Relaxed structures: I-42d AgGaS2(103) on I-42d CuInSe2(103)

1 cell of AgGaS2(103) on 1 of CuInSe2(103), with [010] along [010]; the film is strained by +4.1% and +0.9% in the plane and −2.6% along its normal. The learned potential PET-MAD placed the film on the substrate, for up to three pairs of terminations. DFT then relaxed up to 6 Å on each side of the interface, with the rest of the substrate held and the rest of the film rigid, and the same atoms of each slab alone.

The interface (16 Ag, 14 Cu, 16 Ga, 14 In, 32 S and 28 Se atoms), relaxed in r2SCAN+rVV10:
120
Lattice="5.7861 0 0 -2.893 10.4423 0 0 0 60.48" pbc="T T F"
Se 1.65 6.345 7.739
Se 1.608 2.144 8.563
In 0.486 4.49 8.798
Se -1.49 8.426 9.466
In 0.384 0.287 9.792
Cu 2.697 6.506 9.838
Se 4.181 4.542 10.356
Cu 2.765 2.543 10.638
Se 4.184 0.664 11.347
In -0.015 8.8 11.556
Se 1.637 6.852 12.002
In -0.037 4.88 12.408
Se 1.446 2.746 12.683
Cu -0.003 0.86 13.159
Se -1.621 9.291 13.602
Cu 2.893 7.282 14.004
Se -1.446 5.418 14.503
In 2.893 3.263 14.808
Se 4.514 1.254 15.211
In 0 9.687 15.613
Se 1.446 7.532 15.918
Cu 0 5.668 16.417
Se 1.272 3.658 16.819
Cu 0 1.649 17.221
Se -1.446 10.227 17.721
In 2.893 8.072 18.026
Se -1.272 6.063 18.428
In 2.893 4.053 18.83
Se 4.34 1.898 19.135
Cu 2.893 0.034 19.634
Se 1.272 8.467 20.037
Cu 0 6.458 20.439
Se 1.446 4.593 20.938
In 0 2.439 21.243
Se 1.621 0.429 21.645
In 2.893 8.862 22.047
Se -1.446 6.707 22.352
Cu 2.893 4.843 22.852
Se 4.165 2.834 23.254
Cu 2.893 0.824 23.656
Se 1.446 9.402 24.155
In 0 7.248 24.461
Se 1.633 5.246 24.872
In 0.01 3.239 25.247
Se 1.431 1.067 25.556
Cu 2.875 9.646 26.086
Se -1.642 7.628 26.449
Cu 2.868 5.619 26.918
Se 4.378 3.789 27.365
In 2.91 1.652 27.619
Se 1.588 10.058 28.082
In -0.037 8.047 28.452
Se 1.441 5.915 28.854
Cu -0.049 4.05 29.4
Se 1.328 2.031 29.659
Cu -2.871 10.397 30.109
S -1.636 8.441 30.336
Ga 2.933 6.498 30.683
S 4.168 4.527 31.012
Ga 2.915 2.594 31.398
S 4.394 0.812 31.753
Ag 0.128 9.13 32.141
S 1.613 7.063 32.472
Ag 0.145 4.974 32.826
S 1.539 2.899 33.205
Ga 0.03 1.191 33.52
S -1.703 9.69 33.904
Ga 2.891 7.754 34.243
S -1.418 6.038 34.651
Ag 3.056 3.927 35.066
S 4.55 1.85 35.312
Ag 0.086 10.313 35.657
S 1.433 8.152 35.956
Ga 0.017 6.387 36.39
S 1.192 4.434 36.76
Ga 0.019 2.478 37.12
S 1.435 0.713 37.551
Ag 2.966 9.005 37.852
S -1.249 6.999 38.188
Ag 2.979 4.992 38.53
S 4.326 2.831 38.828
Ga 2.91 1.066 39.262
S 1.192 9.555 39.633
Ga 0.019 7.599 39.992
S 1.435 5.834 40.423
Ag 0.073 3.684 40.725
S 1.644 1.678 41.061
Ag 2.979 10.113 41.402
S -1.46 7.952 41.701
Ga 2.91 6.187 42.135
S 4.085 4.234 42.505
Ga 2.912 2.278 42.865
S 4.329 0.513 43.296
Ag 0.073 8.805 43.597
S 1.644 6.799 43.934
Ag 0.086 4.792 44.275
S 1.433 2.631 44.574
Ga 0.017 0.866 45.008
S -1.701 9.355 45.378
Ga 2.912 7.399 45.738
S -1.458 5.634 46.169
Ag 2.966 3.484 46.47
S 4.537 1.478 46.806
Ag 0.086 9.913 47.148
S 1.433 7.752 47.446
Ga 0 5.994 47.866
S 1.212 4.088 48.259
Ga -0.022 2.165 48.615
S 1.488 0.469 48.98
Ag 3.082 8.749 49.276
S -1.256 6.651 49.688
Ag 2.869 4.627 50.247
S 4.374 2.532 50.386
Ga 2.828 0.836 50.822
S 1.141 9.223 51.005
Ga 0.455 7.069 51.083
Ag 0.694 3.309 51.86
Ag -2.801 10.26 52.101
S 1.538 5.623 52.226
S 1.846 1.259 52.755

The strained slab of I-42d AgGaS2(103) alone (16 Ag, 16 Ga and 32 S atoms), relaxed in r2SCAN+rVV10:
64
Lattice="5.7861 0 0 -2.893 10.4423 0 0 0 36" pbc="T T F"
S -1.079 7.925 6.589
S 4.14 4.453 7.56
Ga 3.495 6.647 7.749
S 4.265 0.845 8.501
Ag -0.29 9.245 8.475
Ga 3.204 2.789 8.661
S 1.735 7.172 9.062
Ag 0.062 5.269 9.347
S 1.303 3.009 9.776
Ga -0.031 1.125 10.201
S -1.681 9.705 10.591
Ga 2.877 7.771 10.925
S -1.447 6.027 11.353
Ag 2.939 3.882 11.626
S 4.533 1.876 12.001
Ag 0.083 10.323 12.344
S 1.43 8.161 12.643
Ga 0.014 6.397 13.077
S 1.189 4.444 13.447
Ga 0.016 2.488 13.807
S 1.433 0.722 14.238
Ag 2.963 9.015 14.539
S -1.252 7.009 14.876
Ag 2.976 5.002 15.217
S 4.323 2.84 15.515
Ga 2.907 1.076 15.949
S 1.189 9.565 16.32
Ga 0.016 7.609 16.68
S 1.432 5.843 17.111
Ag 0.07 3.694 17.412
S 1.641 1.688 17.748
Ag 2.976 10.123 18.089
S -1.463 7.961 18.388
Ga 2.907 6.197 18.822
S 4.082 4.244 19.193
Ga 2.909 2.288 19.552
S 4.326 0.522 19.983
Ag 0.07 8.815 20.284
S 1.641 6.809 20.621
Ag 0.083 4.802 20.962
S 1.43 2.64 21.261
Ga 0.014 0.876 21.695
S -1.704 9.365 22.065
Ga 2.909 7.409 22.425
S -1.46 5.643 22.856
Ag 2.963 3.494 23.157
S 4.534 1.488 23.494
Ag 0.083 9.923 23.835
S 1.43 7.761 24.134
Ga -0.003 6.004 24.553
S 1.209 4.098 24.946
Ga -0.025 2.175 25.302
S 1.485 0.479 25.667
Ag 3.079 8.759 25.963
S -1.259 6.661 26.375
Ag 2.866 4.637 26.934
S 4.371 2.542 27.074
Ga 2.825 0.846 27.509
S 1.138 9.232 27.692
Ga 0.452 7.078 27.771
Ag 0.691 3.319 28.547
Ag -2.804 10.27 28.788
S 1.535 5.633 28.913
S 1.843 1.269 29.442

The interface (16 Ag, 14 Cu, 16 Ga, 14 In, 32 S and 28 Se atoms), relaxed in r2SCAN+rVV10:
120
Lattice="5.7861 0 0 -2.893 10.4423 0 0 0 60.48" pbc="T T F"
Se 4.511 4.413 7.471
Se 4.524 0.731 8.266
Cu 2.993 5.796 8.335
Cu 3.323 2.751 8.681
In 0.45 9.316 9.41
Se 1.503 6.925 9.587
In -0.106 4.821 9.708
Se 1.427 2.701 10.113
Cu 5.545 0.83 10.419
Se -1.619 9.345 10.979
Cu 2.996 7.281 11.47
Se -1.421 5.368 11.922
In 2.863 3.25 12.207
Se 4.518 1.246 12.593
In 0 9.687 13.028
Se 1.446 7.532 13.333
Cu 0 5.668 13.833
Se 1.272 3.658 14.235
Cu 0 1.649 14.637
Se -1.446 10.227 15.136
In 2.893 8.072 15.441
Se -1.272 6.063 15.844
In 2.893 4.053 16.246
Se 4.34 1.898 16.551
Cu 2.893 0.034 17.05
Se 1.272 8.467 17.452
Cu 0 6.458 17.855
Se 1.446 4.593 18.354
In 0 2.439 18.659
Se 1.621 0.429 19.061
In 2.893 8.862 19.463
Se -1.446 6.707 19.768
Cu 2.893 4.843 20.268
Se 4.165 2.834 20.67
Cu 2.893 0.824 21.072
Se 1.446 9.402 21.571
In 0 7.248 21.876
Se 1.621 5.238 22.278
In 0 3.229 22.681
Se 1.446 1.074 22.986
Cu 2.893 9.652 23.485
Se -1.621 7.643 23.887
Cu 2.87 5.647 24.307
Se 4.331 3.778 24.771
In 2.907 1.615 25.076
Se 1.624 10.047 25.501
In 0.009 8.032 25.88
Se 1.429 5.872 26.234
Cu -0.019 3.994 26.688
Se 1.273 1.996 27.071
Cu -2.883 10.438 27.502
Se -1.452 8.569 27.956
In 2.914 6.436 28.306
Se 4.445 4.375 28.662
In 2.875 2.346 29.087
Se 4.475 0.338 29.49
Ag 0.009 8.763 30.206
S 1.571 6.793 30.381
Ag 0.142 4.713 30.851
S 1.456 2.589 31.11
Ga 0.02 0.844 31.437
S -1.732 9.34 31.92
Ga 2.85 7.402 32.16
S -1.487 5.663 32.588
Ag 2.971 3.551 32.99
S 4.487 1.482 33.213
Ag 0.115 9.896 33.647
S 1.417 7.734 33.907
Ga -0.046 6.023 34.318
S 1.122 4.081 34.696
Ga -0.053 2.132 35.022
S 1.389 0.405 35.468
Ag 2.92 8.698 35.769
S -1.295 6.692 36.106
Ag 2.933 4.685 36.447
S 4.28 2.523 36.746
Ga 2.864 0.759 37.18
S 1.146 9.248 37.55
Ga -0.028 7.292 37.91
S 1.389 5.527 38.341
Ag 0.027 3.377 38.642
S 1.598 1.371 38.978
Ag 2.933 9.806 39.32
S -1.506 7.645 39.618
Ga 2.864 5.88 40.052
S 4.039 3.927 40.423
Ga 2.865 1.971 40.782
S 4.282 0.205 41.214
Ag 0.027 8.498 41.515
S 1.598 6.492 41.851
Ag 0.04 4.485 42.192
S 1.387 2.324 42.491
Ga -0.029 0.559 42.925
S -1.747 9.048 43.295
Ga 2.865 7.092 43.655
S 4.282 5.327 44.086
Ag 2.92 3.177 44.387
S 4.491 1.171 44.724
Ag 0.04 9.606 45.065
S 1.387 7.445 45.364
Ga -0.029 5.68 45.798
S 1.146 3.727 46.168
Ga -0.028 1.771 46.528
S 1.389 0.006 46.959
Ag 2.92 8.298 47.26
S -1.306 6.312 47.591
Ag 2.928 4.31 47.979
S 4.289 2.146 48.249
Ga 2.832 0.395 48.682
S 1.169 8.899 49.02
Ga -0.079 7.032 49.407
S 1.245 5.142 49.82
Ag -0.01 2.894 50.248
S 1.69 1.01 50.54
Ga 3.154 5.366 50.926
S -1.577 7.308 51.092
Ag 2.55 9.384 51.135
Ga 3.436 1.544 51.867
S 4.091 3.725 52.064
S 4.636 0.259 53.024

The strained slab of I-42d AgGaS2(103) alone (16 Ag, 16 Ga and 32 S atoms), relaxed in r2SCAN+rVV10:
64
Lattice="5.7861 0 0 -2.893 10.4423 0 0 0 36" pbc="T T F"
S 1.782 6.9 6.577
S 1.504 2.528 7.116
Ag 0.033 8.363 7.21
Ag 0.672 4.839 7.465
Ga 0.402 1.086 8.248
S -1.818 9.371 8.308
Ga 2.771 7.316 8.507
S -1.454 5.628 8.926
Ag 2.814 3.548 9.08
S 4.475 1.508 9.634
Ag 0.124 9.839 10.023
S 1.435 7.683 10.344
Ga -0.08 5.994 10.709
S 1.149 4.069 11.07
Ga -0.055 2.161 11.459
S 1.38 0.408 11.873
Ag 2.91 8.7 12.175
S -1.305 6.695 12.511
Ag 2.923 4.687 12.852
S 4.27 2.526 13.151
Ga 2.854 0.761 13.585
S 1.136 9.25 13.956
Ga -0.037 7.295 14.315
S 1.38 5.529 14.746
Ag 0.017 3.379 15.047
S 1.588 1.373 15.384
Ag 2.923 9.808 15.725
S -1.516 7.647 16.024
Ga 2.854 5.883 16.457
S 4.029 3.929 16.828
Ga 2.856 1.974 17.188
S 4.273 0.208 17.619
Ag 0.017 8.501 17.92
S 1.588 6.495 18.256
Ag 0.03 4.487 18.597
S 1.377 2.326 18.896
Ga -0.039 0.562 19.33
S -1.757 9.05 19.701
Ga 2.856 7.095 20.061
S 4.273 5.329 20.491
Ag 2.91 3.179 20.793
S 4.481 1.173 21.129
Ag 0.03 9.608 21.47
S 1.377 7.447 21.769
Ga -0.039 5.683 22.203
S 1.136 3.729 22.573
Ga -0.037 1.774 22.933
S 1.38 0.008 23.364
Ag 2.91 8.3 23.665
S -1.316 6.314 23.996
Ag 2.918 4.312 24.384
S 4.279 2.148 24.654
Ga 2.822 0.397 25.088
S 1.16 8.902 25.425
Ga -0.088 7.035 25.812
S 1.235 5.145 26.225
Ag -0.02 2.896 26.654
S 1.68 1.012 26.946
Ga 3.144 5.368 27.331
S -1.586 7.31 27.497
Ag 2.54 9.386 27.54
Ga 3.426 1.547 28.272
S 4.082 3.727 28.469
S 4.627 0.261 29.429

The interface (16 Ag, 14 Cu, 16 Ga, 14 In, 32 S and 28 Se atoms), relaxed in r2SCAN+rVV10:
120
Lattice="5.7861 0 0 -2.893 10.4423 0 0 0 60.48" pbc="T T F"
Se 4.511 4.413 7.682
Se 4.524 0.731 8.477
Cu 2.993 5.796 8.547
Cu 3.323 2.751 8.893
In 0.45 9.316 9.622
Se 1.503 6.925 9.798
In -0.106 4.821 9.919
Se 1.427 2.701 10.325
Cu 5.545 0.83 10.63
Se -1.619 9.345 11.19
Cu 2.996 7.281 11.681
Se -1.421 5.368 12.134
In 2.863 3.25 12.418
Se 4.518 1.246 12.804
In 0 9.687 13.24
Se 1.446 7.532 13.545
Cu 0 5.668 14.044
Se 1.272 3.658 14.447
Cu 0 1.649 14.849
Se -1.446 10.227 15.348
In 2.893 8.072 15.653
Se -1.272 6.063 16.055
In 2.893 4.053 16.457
Se 4.34 1.898 16.762
Cu 2.893 0.034 17.262
Se 1.272 8.467 17.664
Cu 0 6.458 18.066
Se 1.446 4.593 18.565
In 0 2.439 18.87
Se 1.621 0.429 19.273
In 2.893 8.862 19.675
Se -1.446 6.707 19.98
Cu 2.893 4.843 20.479
Se 4.165 2.834 20.881
Cu 2.893 0.824 21.284
Se 1.446 9.402 21.783
In 0 7.248 22.088
Se 1.621 5.238 22.49
In 0 3.229 22.892
Se 1.446 1.074 23.197
Cu 2.893 9.652 23.697
Se -1.621 7.643 24.099
Cu 2.911 5.631 24.482
Se 4.338 3.759 25.002
In 2.921 1.582 25.29
Se 1.623 10.012 25.721
In -0.062 8.044 26.156
Se 1.424 5.876 26.357
Cu 0.038 3.987 26.888
Se 1.281 1.973 27.293
Cu -2.869 10.372 27.747
Se -1.4 8.56 28.308
In 2.827 6.519 28.442
Se 4.429 4.402 28.839
In 2.876 2.279 29.316
Se 4.379 0.227 29.656
S 1.325 6.767 30.363
Ga 0.088 4.958 30.764
S 1.209 2.924 31.171
Ga -0.079 0.921 31.515
S -1.431 9.729 31.776
Ag 2.979 7.64 32.155
S -1.294 5.524 32.492
Ag 3.027 3.5 32.972
S 4.333 1.366 33.271
Ga -0.072 10.08 33.555
S 1.135 8.153 33.944
Ga -0.052 6.228 34.292
S 1.399 4.486 34.722
Ag 0.102 2.356 35.124
S 1.591 0.295 35.376
Ag 2.92 8.759 35.711
S -1.519 6.598 36.01
Ga 2.851 4.833 36.444
S 4.026 2.88 36.815
Ga 2.853 0.924 37.174
S 1.377 9.601 37.605
Ag 0.014 7.451 37.906
S 1.585 5.445 38.243
Ag 0.027 3.438 38.584
S 1.374 1.276 38.883
Ga 2.851 9.954 39.317
S -1.76 8.001 39.687
Ga 2.853 6.045 40.047
S 4.27 4.279 40.478
Ag 2.907 2.13 40.779
S 4.479 0.124 41.116
Ag 0.027 8.559 41.457
S 1.374 6.397 41.755
Ga -0.042 4.633 42.189
S 1.133 2.68 42.56
Ga -0.04 0.724 42.92
S -1.516 9.401 43.351
Ag 2.907 7.251 43.652
S -1.308 5.245 43.988
Ag 2.92 3.238 44.329
S 4.267 1.076 44.628
Ga -0.042 9.754 45.062
S 1.133 7.801 45.433
Ga -0.04 5.845 45.792
S 1.377 4.08 46.223
Ag 0.014 1.93 46.524
S -1.308 10.366 46.861
Ag 2.92 8.359 47.202
S -1.519 6.198 47.501
Ga 2.834 4.44 47.921
S 4.046 2.534 48.314
Ga 2.812 0.611 48.669
S 1.429 9.358 49.035
Ag 0.13 7.195 49.33
S 1.578 5.097 49.742
Ag -0.083 3.073 50.301
S 1.422 0.978 50.441
Ga 2.769 9.724 50.877
Ga 3.289 5.514 51.138
S -1.811 7.668 51.059
Ag 3.528 1.755 51.914
Ag 0.033 8.706 52.155
S 4.372 4.069 52.28
S 1.788 10.147 52.809
